Relaxed structures from a DFT study of Sn on N's site in free-standing monolayer h-BN

They can include metastable forms and reference structures, such as a clean host or a free molecule. Learned potentials proposed many of the starting structures, and made any amorphous part.

A slab (B81N80Sn, charge +2, net moment 1 μB), relaxed in r2SCAN+rVV10:
162
Lattice="22.4948 0 0 -11.2474 19.4811 0 0 0 16" pbc="T T F"
B 9.998 0.002 6.808
B 12.492 0.001 6.785
B 14.983 0 6.789
N 7.504 1.446 6.832
N 10 1.445 6.791
N 12.497 1.444 6.787
N 14.994 1.443 6.812
B 8.759 2.17 6.796
B 11.249 2.168 6.784
B 13.74 2.168 6.806
N 6.259 3.613 6.821
N 8.755 3.611 6.779
N 11.251 3.61 6.785
N 13.749 3.609 6.826
B 7.515 4.338 6.786
B 10.006 4.335 6.777
B 12.498 4.334 6.809
N 5.009 5.779 6.821
N 7.506 5.777 6.774
N 10.004 5.775 6.779
N 12.501 5.774 6.825
B 6.265 6.504 6.786
B 8.759 6.5 6.774
B 11.252 6.498 6.806
N 3.755 7.941 6.833
N 6.255 7.941 6.78
N 8.754 7.94 6.779
N 11.252 7.939 6.822
B 5.009 8.665 6.798
B 7.507 8.662 6.777
B 10.004 8.66 6.805
N 2.5 10.099 6.847
N 5.002 10.102 6.792
N 7.503 10.103 6.784
N 10.002 10.103 6.823
B 3.751 10.823 6.81
B 6.253 10.822 6.784
B 8.752 10.821 6.807
N 3.748 12.263 6.798
N 6.249 12.265 6.785
N 8.75 12.266 6.822
B 2.497 12.984 6.813
B 4.997 12.982 6.784
B 7.498 12.979 6.802
N -0.004 14.428 6.849
N 2.496 14.428 6.798
N 4.997 14.427 6.777
N 7.497 14.427 6.806
B 1.245 15.149 6.813
B 3.743 15.146 6.779
B 6.242 15.14 6.785
B 8.742 15.133 6.849
N -1.255 16.595 6.849
N 1.246 16.594 6.798
N 3.746 16.593 6.772
N 6.244 16.59 6.784
B -0.004 17.316 6.813
B 2.492 17.314 6.78
B 4.987 17.309 6.776
B 7.481 17.296 6.818
N -2.502 18.761 6.845
N -0.003 18.76 6.798
N 2.496 18.759 6.779
N 4.993 18.758 6.788
N 7.486 18.752 6.836
B 6.223 19.476 6.824
B 7.506 0.004 6.866
N 5.012 1.449 6.929
N 17.49 1.44 6.87
B 6.273 2.175 6.854
B 16.228 2.168 6.858
N 3.767 3.618 6.943
N 16.248 3.606 6.901
B 5.029 4.346 6.852
B 14.99 4.334 6.874
N 2.511 5.781 6.928
N 14.999 5.772 6.9
B 3.77 6.51 6.854
B 13.746 6.497 6.869
N 1.253 7.932 6.932
N 13.749 7.937 6.888
B 2.506 8.664 6.868
B 12.499 8.659 6.864
B 14.995 8.659 6.931
N -0.001 10.095 6.923
N 12.499 10.103 6.887
N 14.997 10.101 6.946
B -1.252 10.822 6.938
B 1.25 10.822 6.873
B 11.25 10.82 6.866
B 13.747 10.821 6.929
N -1.253 12.262 6.913
N 1.247 12.262 6.85
N 11.249 12.267 6.895
B -2.502 12.986 6.93
B -0.003 12.985 6.87
B 9.998 12.978 6.868
B 12.497 12.98 6.947
N -2.505 14.43 6.912
N 9.997 14.431 6.892
B -3.751 15.151 6.937
B -1.253 15.151 6.869
N -3.756 16.598 6.921
N 8.742 16.59 6.858
B -2.5 17.317 6.871
B 9.981 17.277 6.938
N -5.002 18.765 6.93
B 8.702 19.453 6.911
B 5.015 0.006 6.971
N 19.986 1.422 6.976
B 3.802 2.188 6.99
B 18.705 2.17 6.952
N 18.75 3.598 7.031
B 17.481 4.334 6.974
B 2.546 4.365 6.988
N 17.498 5.767 6.997
B 1.263 6.506 6.972
B 16.24 6.497 6.952
B 18.739 6.494 7.035
N -3.747 7.928 7.015
N -1.248 7.927 7.012
N 16.247 7.934 6.961
B -2.503 8.659 7.004
B 0.001 8.661 6.957
B 17.493 8.658 6.985
N -5 10.098 6.98
N -2.5 10.095 6.975
B -3.752 10.822 6.973
B 16.244 10.821 6.969
N -6.252 12.267 6.979
N -3.753 12.264 6.961
N 13.745 12.268 6.958
B -5.001 12.986 6.972
B 14.994 12.985 6.983
N -7.505 14.436 7.012
N -5.005 14.433 6.974
N 12.494 14.434 6.992
B -6.25 15.149 7.002
B 11.244 15.135 6.966
B 13.743 15.145 7.031
N -6.257 16.602 7.011
N 11.241 16.602 7.022
B -4.997 17.317 6.955
N 9.975 18.758 6.962
B 2.529 0.006 7.14
N 2.527 1.452 7.141
B 21.138 2.174 7.146
N 1.272 3.629 7.137
B 19.975 4.332 7.116
B 0.02 4.353 7.138
N -2.492 5.755 7.093
N 0.006 5.763 7.059
B -1.252 6.5 7.059
N -8.76 16.609 7.091
B -7.495 17.312 7.058
B 12.489 17.296 7.114
N -7.505 18.77 7.059
B 11.198 19.383 7.147
N -1.221 3.569 7.205
N -10.018 18.802 7.209
B 1.412 2.261 7.35
Sn 0.05 1.431 9.228

A slab (B81N80Sn, charge +2, net moment 1 μB), relaxed in r2SCAN+rVV10:
162
Lattice="22.4948 0 0 -11.2474 19.4811 0 0 0 16" pbc="T T F"
B 7.511 -0.001 6.797
B 10.003 0 6.797
B 12.496 0.001 6.822
N 7.501 1.442 6.823
N 9.997 1.443 6.8
N 12.494 1.444 6.804
N 14.99 1.445 6.842
B 8.755 2.167 6.82
B 11.245 2.167 6.798
B 13.735 2.169 6.806
N 8.746 3.608 6.842
N 11.243 3.609 6.798
N 13.739 3.61 6.785
N 16.235 3.612 6.821
B 9.997 4.333 6.825
B 12.488 4.334 6.786
B 14.979 4.337 6.787
B 17.465 4.345 6.849
N 9.993 5.773 6.841
N 12.49 5.774 6.786
N 14.988 5.776 6.771
N 17.485 5.778 6.813
B 11.242 6.497 6.817
B 13.735 6.499 6.774
B 16.229 6.503 6.779
B 18.724 6.509 6.845
N -3.755 7.939 6.821
N 11.242 7.938 6.833
N 13.74 7.939 6.778
N 16.239 7.94 6.769
B 12.491 8.659 6.81
B 14.987 8.661 6.771
B 17.485 8.664 6.785
N -5.002 10.101 6.779
N -2.5 10.097 6.837
N 12.493 10.102 6.827
N 14.992 10.102 6.777
B -3.752 10.821 6.799
B 13.742 10.82 6.805
B 16.242 10.821 6.774
N -6.25 12.264 6.776
N -3.748 12.262 6.789
N -1.248 12.261 6.848
N 13.744 12.266 6.821
B -4.998 12.981 6.775
B -2.497 12.983 6.809
B 14.996 12.978 6.797
N -7.498 14.426 6.803
N -4.997 14.426 6.771
N -2.497 14.427 6.796
B -6.242 15.139 6.782
B -3.744 15.145 6.776
B -1.245 15.148 6.817
N -6.245 16.589 6.783
N -3.746 16.592 6.773
N -1.246 16.592 6.804
B -7.482 17.295 6.82
B -4.987 17.308 6.777
B -2.492 17.313 6.785
B 0.004 17.315 6.824
N -7.486 18.751 6.838
N -4.993 18.757 6.791
N -2.496 18.758 6.787
N 0.002 18.759 6.81
B -6.223 19.475 6.827
B 14.988 0.002 6.88
N 5.005 1.439 6.875
N 17.482 1.447 6.935
B 6.267 2.167 6.868
B 16.221 2.173 6.859
N 6.247 3.605 6.915
N 18.727 3.617 6.941
B 7.505 4.333 6.891
N -2.511 5.78 6.922
N 7.496 5.771 6.919
B 8.749 6.496 6.888
N -1.253 7.931 6.925
N 8.745 7.936 6.908
B -2.507 8.662 6.858
B 9.995 8.658 6.879
N 0 10.093 6.922
N 9.995 10.102 6.902
B -1.25 10.821 6.868
B 1.251 10.82 6.944
B 8.748 10.82 6.948
B 11.245 10.819 6.876
N 1.252 12.261 6.921
N 11.246 12.267 6.905
B 0.003 12.984 6.874
B 2.502 12.984 6.943
B 12.496 12.978 6.872
N 0.004 14.427 6.855
N 2.504 14.429 6.927
N 12.497 14.431 6.898
B 1.253 15.149 6.881
B 13.752 15.132 6.851
N -8.743 16.589 6.862
N 1.254 16.594 6.862
N 3.755 16.597 6.938
B 2.5 17.316 6.886
B 12.513 17.277 6.946
N 2.501 18.76 6.86
N 5.001 18.763 6.945
B -8.702 19.452 6.914
B 17.479 0.004 6.983
N 2.51 1.421 6.976
B 3.79 2.169 6.956
B 18.691 2.187 6.992
N 3.745 3.597 7.04
B 5.014 4.333 6.987
B 19.948 4.363 6.986
N 4.996 5.766 7.013
B -1.263 6.504 6.967
B 3.756 6.492 7.049
B 6.254 6.495 6.971
N 1.248 7.925 7.016
N 3.747 7.926 7.03
N 6.247 7.933 6.981
B -0.002 8.659 6.956
B 2.502 8.657 7.014
B 5.002 8.656 7.004
B 7.5 8.658 6.952
N 2.5 10.094 6.986
N 4.999 10.097 6.999
N 7.498 10.1 6.967
B 3.751 10.82 6.989
B 6.25 10.82 6.99
N 3.752 12.263 6.978
N 6.252 12.266 7
N 8.749 12.267 6.976
B 5.001 12.985 6.992
B 7.5 12.984 7.003
B 9.998 12.979 6.962
N 5.004 14.432 6.993
N 7.505 14.436 7.031
N 10.001 14.434 7.005
B 3.751 15.15 6.954
B 6.25 15.148 7.021
B 8.751 15.145 7.048
B 11.25 15.135 6.976
N 6.257 16.6 7.028
N 11.253 16.601 7.031
B 4.996 17.316 6.972
N -9.975 18.759 6.969
B 19.965 0.005 7.148
N 19.965 1.451 7.144
B 1.358 2.171 7.149
N -1.273 3.628 7.14
B 2.519 4.331 7.124
B -0.021 4.351 7.141
N -0.006 5.761 7.059
N 2.492 5.754 7.102
B 1.251 6.498 7.063
N 8.759 16.609 7.105
B 7.494 17.311 7.073
B 10.006 17.297 7.124
N 7.504 18.769 7.071
N 1.221 3.568 7.21
N 10.018 18.803 7.214
B 11.296 19.384 7.15
B 21.08 2.26 7.355
Sn -0.039 1.453 9.231

A slab (B81N80Sn, net moment 1 μB), relaxed in r2SCAN+rVV10:
162
Lattice="22.4948 0 0 -11.2474 19.4811 0 0 0 16" pbc="T T F"
B 9.995 -0.001 6.619
B 12.495 -0.001 6.599
N 9.998 1.443 6.599
N 12.497 1.443 6.59
B 8.75 2.166 6.636
B 11.248 2.165 6.585
B 13.746 2.165 6.629
N 8.75 3.609 6.624
N 11.25 3.609 6.585
N 13.749 3.608 6.638
B 10 4.331 6.6
B 12.5 4.331 6.612
N 10 5.775 6.608
N 12.5 5.774 6.628
B 8.75 6.496 6.636
B 11.25 6.497 6.623
N 8.75 7.94 6.647
N 11.25 7.94 6.649
N 1.248 16.592 6.629
B -0.003 17.314 6.628
B 2.497 17.314 6.635
N -0.002 18.758 6.601
N 2.498 18.758 6.621
B 7.497 0.001 6.727
B 14.994 -0.001 6.672
N 7.501 1.444 6.7
N 14.994 1.443 6.674
B 7.501 4.331 6.678
B 14.999 4.33 6.709
N 7.501 5.775 6.669
N 15 5.773 6.722
B 6.251 6.495 6.719
B 13.75 6.495 6.68
N 6.25 7.939 6.701
N 13.75 7.939 6.701
B 4.999 8.657 6.735
B 7.5 8.661 6.673
B 10 8.662 6.658
B 12.5 8.662 6.688
N 4.999 10.1 6.714
N 7.5 10.104 6.684
N 10 10.106 6.692
N 12.499 10.106 6.726
B 3.747 10.818 6.727
B 6.249 10.823 6.698
B 8.75 10.827 6.702
B 11.249 10.828 6.732
N 1.248 12.26 6.729
N 3.748 12.262 6.701
N 6.249 12.267 6.704
N 8.75 12.271 6.74
B -0.002 12.983 6.728
B 2.497 12.983 6.697
B 4.998 12.986 6.698
B 7.498 12.989 6.736
N -2.502 14.429 6.744
N -0.002 14.426 6.687
N 2.498 14.427 6.667
N 4.998 14.429 6.698
B -1.252 15.15 6.697
B 1.247 15.149 6.659
B 3.747 15.149 6.675
B 6.247 15.152 6.745
N -1.253 16.593 6.665
N 3.748 16.593 6.667
B -2.502 17.316 6.697
B 4.996 17.315 6.723
N -2.502 18.759 6.67
N 4.996 18.758 6.734
B 17.487 -0.001 6.846
B 6.256 2.167 6.779
B 16.24 2.165 6.764
N 6.255 3.61 6.759
N 16.247 3.607 6.781
N 5.004 5.775 6.802
B 16.249 6.492 6.793
N 3.75 7.934 6.798
N 16.249 7.936 6.79
B -4.995 8.654 6.831
B 2.498 8.65 6.827
B 14.999 8.659 6.752
N -4.997 10.099 6.818
N -2.498 10.093 6.845
N 0 10.092 6.831
N 2.498 10.094 6.773
N 14.998 10.103 6.772
B -6.247 10.824 6.802
B -3.747 10.819 6.822
B -1.249 10.816 6.817
B 1.248 10.816 6.778
B 13.748 10.827 6.768
N -6.25 12.268 6.817
N -3.75 12.264 6.801
N -1.251 12.26 6.769
N 11.249 12.272 6.787
N 13.746 12.272 6.814
B -7.499 12.993 6.838
B -4.999 12.989 6.812
B -2.5 12.985 6.772
B 9.999 12.993 6.794
B 12.497 12.994 6.836
N -5.002 14.433 6.817
N 7.498 14.433 6.771
B -3.751 15.153 6.775
N -3.753 16.596 6.762
N 6.247 16.595 6.775
B -5.001 17.32 6.829
N -5.001 18.763 6.822
B 5.001 0.006 6.931
N 5.013 1.447 6.899
N 17.484 1.441 6.855
B 5.008 4.333 6.856
B 17.495 4.327 6.892
N 17.497 5.769 6.874
B -3.745 6.485 6.932
B 3.753 6.492 6.854
N -3.746 7.929 6.887
N -1.246 7.922 6.948
N 1.25 7.925 6.911
B -2.495 8.648 6.895
B 0.001 8.648 6.901
N -7.502 14.438 6.884
N 9.998 14.437 6.863
N 12.496 14.439 6.912
B -8.751 15.162 6.942
B -6.251 15.158 6.867
B 8.746 15.154 6.85
B 11.246 15.16 6.945
N -6.253 16.603 6.897
N 8.744 16.597 6.925
B 7.492 17.315 6.884
B 18.718 2.163 7.028
N 3.77 3.616 7.024
N 18.739 3.605 7.033
N -2.496 5.759 7.039
N 2.507 5.771 6.975
B -1.244 6.478 7.044
B 1.252 6.481 7.01
N -8.753 16.608 7.03
B -7.5 17.327 7
N 7.489 18.758 6.953
B 3.781 2.174 7.073
B 2.518 4.335 7.118
B 19.995 4.319 7.144
N 0.005 5.748 7.128
N 11.245 16.604 7.065
B -10 17.328 7.137
B 9.987 17.312 7.069
N -7.5 18.771 7.064
N 19.945 1.435 7.249
B 8.717 19.476 7.171
B 2.518 0.021 7.282
B 0.016 4.312 7.342
N -10.001 18.776 7.337
N 9.975 18.753 7.251
N 2.562 1.461 7.361
N -1.259 3.591 7.389
N 1.293 3.622 7.409
B 11.212 19.391 7.589
B 21.085 2.176 7.697
B 1.445 2.24 7.842
Sn -0.011 1.48 9.415

A slab (B81N80Sn, charge +1), relaxed in r2SCAN+rVV10:
162
Lattice="22.4948 0 0 -11.2474 19.4811 0 0 0 16" pbc="T T F"
N 6.236 16.585 6.727
B 4.982 17.307 6.731
B 7.477 17.297 6.733
N 7.473 18.745 6.721
N 4.984 18.753 6.725
B 6.221 19.473 6.735
B 9.993 0.001 6.842
B 12.488 -0.002 6.799
N 10.001 1.444 6.821
N 12.496 1.442 6.804
N 14.992 1.44 6.793
N 17.486 1.435 6.794
B 8.758 2.17 6.831
B 11.25 2.167 6.814
B 13.742 2.165 6.816
B 16.234 2.162 6.83
N 8.761 3.613 6.816
N 11.256 3.61 6.823
B 7.518 4.34 6.832
B 10.01 4.336 6.821
N 7.514 5.781 6.827
N 10.01 5.778 6.834
B 6.268 6.506 6.848
B 8.763 6.502 6.832
N 6.26 7.946 6.844
N 8.759 7.945 6.844
B 7.51 8.666 6.842
N 7.505 10.108 6.847
B 6.252 10.824 6.845
N 6.248 12.266 6.83
B 4.993 12.981 6.826
B 7.497 12.983 6.829
N 2.49 14.424 6.843
N 4.99 14.424 6.791
N 7.493 14.428 6.799
B 3.737 15.143 6.796
B 6.237 15.14 6.768
B 8.74 15.143 6.826
N 1.239 16.59 6.829
N 3.738 16.588 6.764
N 8.737 16.591 6.787
B 2.486 17.311 6.786
N -0.008 18.758 6.826
N 2.49 18.755 6.775
B 3.733 19.477 6.76
B 8.695 19.451 6.809
B 7.496 0.006 6.913
N 7.506 1.448 6.869
N 19.973 1.412 6.886
B 6.27 2.177 6.905
B 18.718 2.155 6.894
N 6.269 3.618 6.875
N 13.754 3.607 6.856
N 16.255 3.601 6.912
B 5.032 4.349 6.938
B 12.504 4.332 6.853
B 15 4.328 6.909
N 5.018 5.785 6.892
N 12.508 5.775 6.885
B 3.771 6.507 6.938
B 11.258 6.499 6.87
B 13.755 6.495 6.939
N 3.758 7.942 6.914
N 11.258 7.943 6.895
B 5.009 8.664 6.871
B 10.008 8.665 6.875
B 12.505 8.663 6.944
N 2.498 10.094 6.938
N 5.002 10.104 6.864
N 10.005 10.109 6.891
B 3.748 10.819 6.886
B 8.754 10.827 6.866
B 11.253 10.829 6.937
N 1.243 12.257 6.934
N 3.744 12.261 6.862
N 8.751 12.272 6.863
B 2.492 12.98 6.879
B 9.999 12.991 6.906
N -0.01 14.425 6.917
N 9.997 14.442 6.903
B -1.26 15.149 6.937
B 1.239 15.146 6.862
N -1.261 16.593 6.902
B -2.509 17.318 6.925
B -0.011 17.313 6.851
B 9.976 17.297 6.883
N -2.507 18.762 6.887
N 9.96 18.756 6.881
N 5.019 1.457 7.001
N 18.762 3.581 7.047
B 17.5 4.319 7.009
N 2.522 5.782 7.033
N 15.007 5.768 6.962
B 16.253 6.487 7.029
N 1.254 7.922 7.042
N 13.755 7.938 6.971
B 2.504 8.654 6.963
B 15.003 8.658 7.023
N -0.002 10.086 7.029
N 12.503 10.108 6.969
N 15 10.103 7.041
B -1.252 10.813 7.043
B 1.247 10.814 6.968
B 13.75 10.828 7.017
N -1.256 12.257 7.008
N 11.25 12.276 6.955
N 13.744 12.277 7.041
B -2.506 12.984 7.021
B -0.007 12.98 6.954
B 12.496 12.997 7.015
N -2.51 14.429 6.991
N 12.488 14.45 7.05
B -3.759 15.155 7.013
B 11.241 15.161 6.992
N -3.763 16.601 6.986
N 11.234 16.623 7.028
B -5.009 17.326 7.024
N -5.01 18.77 6.993
B 5 0.018 7.057
B 3.803 2.196 7.144
N 3.789 3.631 7.081
N 17.508 5.754 7.07
B -3.736 6.467 7.131
B 1.267 6.485 7.097
N -3.739 7.911 7.121
N -1.242 7.907 7.126
N 16.254 7.928 7.054
B -4.992 8.647 7.088
B -2.493 8.641 7.114
B 0.004 8.645 7.069
N -4.997 10.092 7.085
N -2.499 10.085 7.084
B -6.247 10.823 7.068
B -3.749 10.816 7.078
N -6.255 12.272 7.074
N -3.755 12.262 7.059
B -7.504 12.999 7.071
B -5.005 12.991 7.066
N -5.012 14.439 7.058
N -7.515 14.452 7.095
B -8.763 15.176 7.105
B -6.26 15.166 7.083
N -6.27 16.616 7.086
B -7.514 17.342 7.143
B 21.169 2.068 7.21
B 20.012 4.281 7.197
B 2.554 4.359 7.159
N -2.477 5.722 7.197
N 0.017 5.734 7.203
B -1.235 6.467 7.179
N -8.78 16.639 7.167
B 12.465 17.354 7.173
N -7.522 18.792 7.168
B 11.129 19.463 7.198
B 2.509 0.059 7.326
N -1.198 3.502 7.334
B 0.056 4.305 7.349
N -10.062 18.856 7.313
N 2.571 1.489 7.433
N 1.327 3.642 7.444
B 1.465 2.284 7.867
Sn -0.082 1.394 9.279

A slab (B81N80Sn, charge +1, net moment 2 μB), relaxed in r2SCAN+rVV10:
162
Lattice="22.4948 0 0 -11.2474 19.4811 0 0 0 16" pbc="T T F"
B 7.502 0.001 6.808
B 9.999 0.001 6.788
B 12.496 0.001 6.788
B 14.993 0.001 6.807
N 7.499 1.444 6.798
N 9.998 1.444 6.778
N 12.497 1.444 6.78
N 14.997 1.444 6.799
B 6.258 2.168 6.822
B 8.752 2.166 6.779
B 11.248 2.166 6.774
B 13.743 2.167 6.783
B 16.238 2.168 6.822
N 6.25 3.608 6.803
N 8.748 3.608 6.768
N 11.247 3.608 6.766
N 13.746 3.608 6.774
N 16.245 3.608 6.808
B 5.009 4.335 6.833
B 7.504 4.332 6.774
B 9.999 4.331 6.762
B 12.496 4.331 6.766
B 14.991 4.332 6.782
B 17.486 4.335 6.836
N 5 5.772 6.797
N 7.499 5.772 6.761
N 9.998 5.772 6.757
N 12.497 5.772 6.762
N 14.996 5.773 6.772
N 17.495 5.772 6.803
B 3.757 6.499 6.81
B 6.254 6.496 6.768
B 8.751 6.495 6.754
B 11.247 6.495 6.757
B 13.744 6.495 6.764
B 16.241 6.497 6.778
B 18.738 6.499 6.814
N -3.75 7.936 6.788
N -1.25 7.934 6.818
N 1.25 7.934 6.817
N 3.75 7.936 6.782
N 6.25 7.936 6.757
N 8.749 7.937 6.751
N 11.247 7.937 6.755
N 13.746 7.937 6.761
N 16.245 7.937 6.769
B -2.502 8.66 6.796
B 0 8.66 6.81
B 2.502 8.66 6.792
B 5.002 8.66 6.765
B 7.501 8.659 6.752
B 9.999 8.658 6.752
B 12.496 8.658 6.757
B 14.994 8.659 6.763
B 17.493 8.66 6.775
N -4.999 10.101 6.773
N -2.5 10.1 6.786
N 0 10.099 6.794
N 2.5 10.1 6.783
N 5 10.101 6.764
N 7.499 10.101 6.753
N 9.998 10.101 6.752
N 12.497 10.101 6.757
N 14.996 10.101 6.763
B -6.25 10.822 6.769
B -3.75 10.823 6.78
B -1.25 10.823 6.791
B 1.25 10.823 6.789
B 3.751 10.823 6.774
B 6.25 10.822 6.76
B 8.749 10.82 6.754
B 11.248 10.82 6.757
B 13.746 10.82 6.762
N -6.249 12.265 6.775
N -3.75 12.265 6.785
N -1.25 12.265 6.793
N 1.25 12.265 6.792
N 3.75 12.265 6.78
N 6.249 12.265 6.767
N 8.749 12.265 6.762
N 11.248 12.265 6.765
N 13.747 12.265 6.769
B -4.999 12.986 6.784
B -2.5 12.987 6.792
B 0 12.987 6.795
B 2.5 12.987 6.789
B 4.999 12.986 6.778
B 7.498 12.983 6.771
B 9.998 12.981 6.774
B 12.497 12.981 6.777
B 14.997 12.983 6.779
N -7.499 14.43 6.799
N -5 14.431 6.795
N -2.5 14.43 6.797
N 0 14.43 6.799
N 2.501 14.431 6.796
N 5.001 14.431 6.79
N 7.499 14.43 6.791
N 9.998 14.429 6.805
N 12.497 14.429 6.808
B -6.248 15.148 6.809
B 6.248 15.149 6.802
B 8.747 15.142 6.819
B 11.248 15.139 6.84
B 13.748 15.142 6.825
B -3.749 15.151 6.8
B -1.249 15.152 6.799
B 1.25 15.152 6.799
B 3.749 15.151 6.797
N -6.251 16.596 6.837
N -3.751 16.596 6.808
N -1.25 16.596 6.799
N 1.251 16.596 6.799
N 3.751 16.596 6.805
N 6.251 16.596 6.83
B -4.997 17.315 6.827
B -2.498 17.317 6.801
B 0 17.317 6.797
B 2.499 17.317 6.8
B 4.997 17.315 6.822
N -5.001 18.761 6.836
N -2.5 18.761 6.797
N 0 18.76 6.79
N 2.501 18.761 6.797
N 5.001 18.761 6.831
B 5.007 0 6.886
B 17.488 0 6.88
N 5.001 1.444 6.88
N 17.494 1.444 6.876
N 3.752 3.609 6.919
N 18.743 3.609 6.917
N -2.501 5.773 6.866
N 0 5.769 6.925
N 2.501 5.773 6.866
B -1.253 6.5 6.868
B 1.254 6.5 6.869
N -8.748 16.593 6.883
N 8.748 16.593 6.877
N 11.248 16.591 6.927
B -7.494 17.31 6.888
B 7.495 17.31 6.88
N -7.5 18.761 6.944
N 7.501 18.761 6.937
B 3.773 2.173 6.96
B 18.722 2.173 6.956
B 2.518 4.346 6.953
B 19.977 4.346 6.951
B 9.993 17.291 6.962
B 12.502 17.291 6.965
N 2.51 1.442 7.121
N 19.985 1.442 7.119
N -1.253 3.618 7.113
N 1.254 3.618 7.115
B 0 4.35 7.065
N -9.99 18.751 7.125
N 9.991 18.751 7.124
B -8.729 19.47 7.078
B 8.73 19.471 7.074
B 1.365 2.232 7.366
B 21.13 2.232 7.364
B 11.247 19.347 7.371
Sn -0.001 1.448 9.249

A slab (B81N80Sn, charge +2, net moment 1 μB), relaxed in HSE06:
162
Lattice="22.4557 0 0 -11.2278 19.4472 0 0 0 16" pbc="T T F"
B 4.988 12.96 6.744
N 4.988 14.402 6.726
B 3.737 15.12 6.733
B 6.232 15.114 6.731
N 3.739 16.565 6.724
N 6.235 16.562 6.726
B 2.487 17.284 6.749
B 4.979 17.28 6.722
N 4.985 18.726 6.741
B 9.981 0.002 6.84
B 12.47 0.001 6.782
B 14.958 0.001 6.757
N 9.983 1.442 6.827
N 12.475 1.442 6.792
N 14.968 1.441 6.792
N 17.461 1.438 6.842
B 8.743 2.166 6.845
B 11.229 2.165 6.809
B 13.716 2.165 6.804
B 16.2 2.165 6.84
N 8.74 3.605 6.826
N 11.232 3.604 6.815
N 13.725 3.603 6.836
B 7.502 4.331 6.835
B 9.988 4.327 6.816
B 12.476 4.326 6.833
N 7.493 5.767 6.814
N 9.986 5.765 6.816
B 6.254 6.492 6.819
B 8.744 6.488 6.808
B 11.233 6.486 6.84
N 3.748 7.927 6.849
N 6.244 7.927 6.797
N 8.739 7.926 6.803
B 5 8.65 6.805
B 7.494 8.647 6.79
B 9.986 8.645 6.829
N 2.495 10.081 6.845
N 4.993 10.085 6.782
N 7.49 10.086 6.78
N 9.984 10.086 6.838
B 3.744 10.804 6.795
B 6.242 10.803 6.767
B 8.737 10.802 6.805
N 1.245 12.241 6.843
N 3.741 12.242 6.769
N 6.239 12.244 6.751
N 8.736 12.245 6.805
B 2.492 12.962 6.789
B 7.485 12.957 6.768
N 2.492 14.403 6.767
N 7.485 14.403 6.76
B 1.242 15.123 6.798
B 8.728 15.108 6.814
N 1.243 16.565 6.783
N 8.728 16.562 6.819
B -0.004 17.286 6.819
B 7.47 17.267 6.769
N -0.003 18.727 6.809
N 2.491 18.727 6.754
N 7.474 18.721 6.795
B 6.213 19.443 6.783
B 7.493 0.004 6.924
N 7.491 1.444 6.89
B 6.262 2.171 6.914
B 18.674 2.166 6.936
N 6.249 3.607 6.877
N 16.22 3.6 6.899
B 5.02 4.339 6.902
B 14.964 4.326 6.884
N 5 5.769 6.86
N 12.479 5.764 6.856
N 14.973 5.762 6.924
B 3.763 6.499 6.884
B 13.722 6.486 6.901
N 1.25 7.918 6.95
N 11.232 7.925 6.855
N 13.725 7.924 6.928
B 2.502 8.648 6.878
B 12.477 8.644 6.901
N -0.001 10.077 6.937
N 12.477 10.085 6.924
B 1.247 10.803 6.873
B 11.23 10.801 6.889
N -1.251 12.241 6.936
N 11.229 12.247 6.911
B -0.003 12.963 6.876
B 9.981 12.957 6.862
N -0.004 14.403 6.852
N 9.981 14.407 6.878
B -1.251 15.124 6.892
N -1.253 16.566 6.873
B 9.965 17.248 6.918
B -2.496 17.287 6.913
N -2.498 18.729 6.891
N 9.958 18.727 6.95
B 8.687 19.42 6.889
B 5.006 0.006 7.034
N 5.003 1.446 6.991
N 19.952 1.42 6.967
B 3.795 2.184 7.044
N 3.76 3.612 6.992
N 18.717 3.591 7.027
B 17.451 4.326 6.978
B 2.541 4.357 7.028
N 2.506 5.771 6.961
N 17.468 5.756 7.016
B 1.26 6.494 6.997
B 16.212 6.485 6.979
N -3.741 7.913 7.048
N -1.246 7.913 7.036
N 16.219 7.92 7
B -2.498 8.643 7.034
B 0.001 8.645 6.975
B 14.969 8.644 6.974
B 17.462 8.642 7.026
N -4.991 10.08 7.029
N -2.496 10.078 7.009
N 14.97 10.084 6.996
B -3.745 10.803 7.017
B -1.25 10.803 6.962
B 13.723 10.802 6.974
B 16.216 10.803 7.022
N -6.241 12.246 7.036
N -3.746 12.243 7.009
N 13.721 12.247 7.003
B -4.993 12.963 7.028
B -2.498 12.963 6.966
B 12.474 12.958 6.977
B 14.968 12.962 7.037
N -4.996 14.408 7.033
N -2.5 14.405 6.951
N 12.471 14.41 7.018
B -3.745 15.125 6.989
B 11.224 15.11 6.97
N -3.749 16.569 6.976
N 11.221 16.574 7.023
B -4.988 17.287 7.016
N -4.994 18.732 6.994
B 21.101 2.169 7.142
B 19.942 4.322 7.123
N -2.488 5.744 7.11
N 0.005 5.752 7.084
B -1.25 6.488 7.08
B 18.706 6.482 7.058
N -7.493 14.412 7.067
B -6.24 15.123 7.061
B 13.718 15.12 7.074
N -8.747 16.581 7.133
N -6.247 16.573 7.072
B -7.483 17.282 7.112
B 12.465 17.268 7.137
N -7.494 18.737 7.116
B 11.175 19.351 7.148
B 2.522 0.005 7.185
N 2.522 1.45 7.19
N -1.22 3.56 7.219
N 1.269 3.623 7.176
B 0.018 4.345 7.163
N -10.006 18.771 7.239
B 1.408 2.258 7.385
Sn 0.052 1.411 9.278
